Relaxed point defects in Ca3PtZn2 (Pnma)

Each is one defect in a periodic cell, named by the atoms that it adds and removes. Nearby atoms may have rearranged, and its site needn't be the most stable one. Unless it was free, the lattice is the bulk crystal's, which may come from another functional.

One Ca vacancy (Ca35Pt12Zn24), relaxed in r2SCAN:
71
Lattice="-12.0128 0 0 0 0 -12.0585 0 -12.8562 0" pbc="T T T"
Zn -2.447 -11.786 -11.94
Zn -2.483 -7.522 -11.933
Zn -2.457 -3.196 -11.948
Ca -7.536 -11.88 -11.53
Ca -7.471 -7.57 -11.469
Ca -7.452 -3.106 -11.465
Pt -4.592 -11.794 -10.509
Ca -11.392 -7.546 -10.513
Pt -4.605 -7.513 -10.484
Ca -11.431 -3.264 -10.451
Pt -4.581 -3.205 -10.497
Ca -11.432 -11.745 -10.45
Zn -5.812 -9.676 -9.79
Zn -5.803 -5.35 -9.807
Zn -5.798 -1.062 -9.777
Ca -2.708 -9.657 -9.554
Ca -2.709 -5.365 -9.566
Ca -2.675 -1.062 -9.576
Ca -8.663 -9.638 -8.473
Ca -8.683 -5.355 -8.495
Ca -8.616 -1.108 -8.362
Zn -11.766 -5.38 -8.262
Zn -11.749 -9.657 -8.207
Zn -11.704 -1.066 -8.249
Pt -10.525 -7.513 -7.567
Pt -10.481 -11.788 -7.543
Ca -5.317 -11.789 -7.533
Ca -5.368 -7.502 -7.545
Pt -10.521 -3.227 -7.547
Ca -5.346 -3.215 -7.537
Ca -1.361 -7.526 -6.594
Ca -1.345 -3.185 -6.592
Ca -1.314 -11.797 -6.544
Zn -8.294 -11.76 -6.224
Zn -8.432 -7.49 -6.091
Zn -8.428 -3.234 -6.054
Zn -3.547 -9.669 -5.885
Zn -3.559 -5.352 -5.914
Zn -3.551 -1.051 -5.857
Ca -10.639 -5.355 -5.371
Ca -10.532 -9.705 -5.262
Ca -10.529 -0.994 -5.249
Ca -6.636 -9.625 -4.527
Ca -6.637 -5.35 -4.457
Ca -6.641 -1.06 -4.52
Pt -1.425 -9.681 -4.389
Pt -1.477 -5.355 -4.411
Pt -1.424 -1.035 -4.366
Zn -0.256 -7.505 -3.715
Zn -0.248 -3.207 -3.701
Zn -0.08 -11.78 -3.596
Ca -3.29 -11.775 -3.484
Ca -3.341 -7.518 -3.517
Ca -3.329 -3.201 -3.51
Ca -9.383 -7.448 -2.457
Zn -6.37 -11.756 -2.363
Ca -9.394 -3.181 -2.429
Zn -9.346 -11.866 -2.282
Zn -6.332 -7.532 -2.256
Zn -6.339 -3.161 -2.257
Pt -7.621 -9.682 -1.65
Pt -7.601 -0.989 -1.731
Ca -0.66 -9.651 -1.465
Ca -0.67 -5.353 -1.471
Pt -7.535 -5.335 -1.536
Ca -0.632 -1.046 -1.476
Ca -4.735 -9.674 -0.623
Ca -4.697 -5.352 -0.618
Ca -4.71 -1.043 -0.644
Zn -9.736 -9.819 -0.279
Zn -9.615 -5.311 -0.054

One Pt vacancy (Ca36Pt11Zn24), relaxed in r2SCAN:
71
Lattice="-12.0128 0 0 0 0 -12.0585 0 -12.8562 0" pbc="T T T"
Zn -2.432 -11.785 -11.969
Zn -2.413 -7.507 -11.958
Zn -2.413 -3.206 -11.958
Ca -7.393 -11.785 -11.444
Ca -7.387 -7.507 -11.425
Ca -7.387 -3.207 -11.425
Ca -11.448 -11.785 -10.569
Ca -11.353 -7.51 -10.555
Ca -11.353 -3.203 -10.555
Pt -4.538 -11.785 -10.492
Pt -4.521 -7.502 -10.486
Pt -4.521 -3.212 -10.486
Zn -5.758 -9.642 -9.776
Zn -5.741 -5.357 -9.773
Zn -5.758 -1.072 -9.776
Ca -2.67 -9.655 -9.585
Ca -2.644 -5.357 -9.582
Ca -2.67 -1.059 -9.585
Ca -8.665 -9.687 -8.47
Ca -8.662 -5.357 -8.506
Ca -8.665 -1.027 -8.47
Zn -11.793 -9.617 -8.332
Zn -11.719 -5.357 -8.309
Zn -11.793 -1.096 -8.332
Pt -10.526 -7.54 -7.608
Pt -10.526 -3.174 -7.608
Ca -5.394 -11.785 -7.542
Ca -5.359 -7.499 -7.547
Ca -5.359 -3.214 -7.547
Ca -1.382 -11.785 -6.686
Ca -1.371 -7.494 -6.64
Ca -1.371 -3.219 -6.64
Zn -8.415 -7.523 -6.149
Zn -8.415 -3.19 -6.149
Zn -8.391 -11.785 -6.015
Zn -3.582 -9.642 -5.939
Zn -3.589 -5.357 -5.918
Zn -3.582 -1.071 -5.939
Ca -10.622 -9.599 -5.379
Ca -10.622 -5.357 -5.409
Ca -10.622 -1.115 -5.379
Ca -6.645 -9.612 -4.506
Pt -1.469 -9.647 -4.475
Ca -6.654 -5.357 -4.515
Ca -6.645 -1.101 -4.506
Pt -1.469 -1.067 -4.475
Pt -1.477 -5.357 -4.444
Zn -0.234 -11.785 -3.802
Zn -0.253 -7.496 -3.743
Zn -0.253 -3.217 -3.743
Ca -3.335 -11.785 -3.571
Ca -3.341 -7.501 -3.549
Ca -3.341 -3.213 -3.549
Ca -9.345 -11.785 -2.505
Ca -9.358 -7.499 -2.446
Ca -9.358 -3.214 -2.446
Zn -6.267 -11.785 -2.301
Zn -6.263 -7.493 -2.27
Zn -6.263 -3.22 -2.27
Pt -7.49 -9.64 -1.564
Pt -7.487 -5.357 -1.569
Pt -7.49 -1.073 -1.564
Ca -0.645 -9.652 -1.528
Ca -0.642 -5.357 -1.505
Ca -0.645 -1.061 -1.528
Ca -4.636 -9.643 -0.624
Ca -4.623 -5.357 -0.612
Ca -4.636 -1.07 -0.624
Zn -9.611 -9.671 -0.094
Zn -9.584 -5.357 -0.08
Zn -9.611 -1.043 -0.094

One Zn vacancy (Ca36Pt12Zn23), relaxed in r2SCAN:
71
Lattice="-12.0128 0 0 0 0 -12.0585 0 -12.8562 0" pbc="T T T"
Zn -2.42 -11.785 -11.966
Zn -2.425 -7.497 -11.975
Zn -2.425 -3.217 -11.975
Ca -7.373 -11.785 -11.433
Ca -7.383 -7.496 -11.425
Ca -7.383 -3.218 -11.425
Ca -11.385 -11.785 -10.557
Pt -4.514 -11.785 -10.48
Ca -11.362 -7.483 -10.538
Pt -4.524 -7.5 -10.483
Ca -11.362 -3.23 -10.538
Pt -4.524 -3.214 -10.483
Zn -5.756 -9.644 -9.768
Zn -5.745 -5.357 -9.766
Zn -5.756 -1.069 -9.768
Ca -2.661 -9.625 -9.6
Ca -2.655 -5.357 -9.583
Ca -2.661 -1.089 -9.6
Ca -8.679 -9.705 -8.487
Ca -8.66 -5.357 -8.484
Ca -8.679 -1.008 -8.487
Zn -11.77 -9.604 -8.323
Zn -11.74 -5.357 -8.3
Zn -11.77 -1.11 -8.323
Pt -10.665 -11.785 -7.694
Ca -5.262 -11.785 -7.576
Pt -10.512 -7.507 -7.584
Pt -10.512 -3.206 -7.584
Ca -5.36 -7.51 -7.542
Ca -5.36 -3.204 -7.542
Ca -1.404 -11.785 -6.654
Ca -1.364 -7.499 -6.641
Ca -1.364 -3.215 -6.641
Zn -8.418 -7.556 -6.126
Zn -8.418 -3.157 -6.126
Zn -3.594 -9.627 -5.913
Zn -3.582 -5.357 -5.913
Zn -3.594 -1.086 -5.913
Ca -10.615 -9.725 -5.429
Ca -10.61 -5.357 -5.41
Ca -10.615 -0.988 -5.429
Ca -6.61 -9.603 -4.49
Pt -1.464 -9.645 -4.46
Ca -6.636 -5.357 -4.517
Pt -1.454 -5.357 -4.455
Ca -6.61 -1.111 -4.49
Pt -1.464 -1.069 -4.46
Zn -0.231 -7.511 -3.763
Zn -0.231 -3.203 -3.763
Zn -0.247 -11.785 -3.742
Ca -3.35 -11.785 -3.554
Ca -3.321 -7.495 -3.536
Ca -3.321 -3.218 -3.536
Ca -9.348 -7.515 -2.48
Ca -9.348 -3.199 -2.48
Ca -9.409 -11.785 -2.344
Zn -6.298 -11.785 -2.312
Zn -6.256 -7.493 -2.268
Zn -6.256 -3.221 -2.268
Pt -7.499 -9.64 -1.577
Pt -7.491 -5.357 -1.588
Pt -7.499 -1.073 -1.577
Ca -0.645 -9.634 -1.516
Ca -0.625 -5.357 -1.528
Ca -0.645 -1.079 -1.516
Ca -4.641 -9.643 -0.618
Ca -4.63 -5.357 -0.612
Ca -4.641 -1.071 -0.618
Zn -9.587 -9.623 -0.06
Zn -9.587 -5.357 -0.11
Zn -9.587 -1.09 -0.06
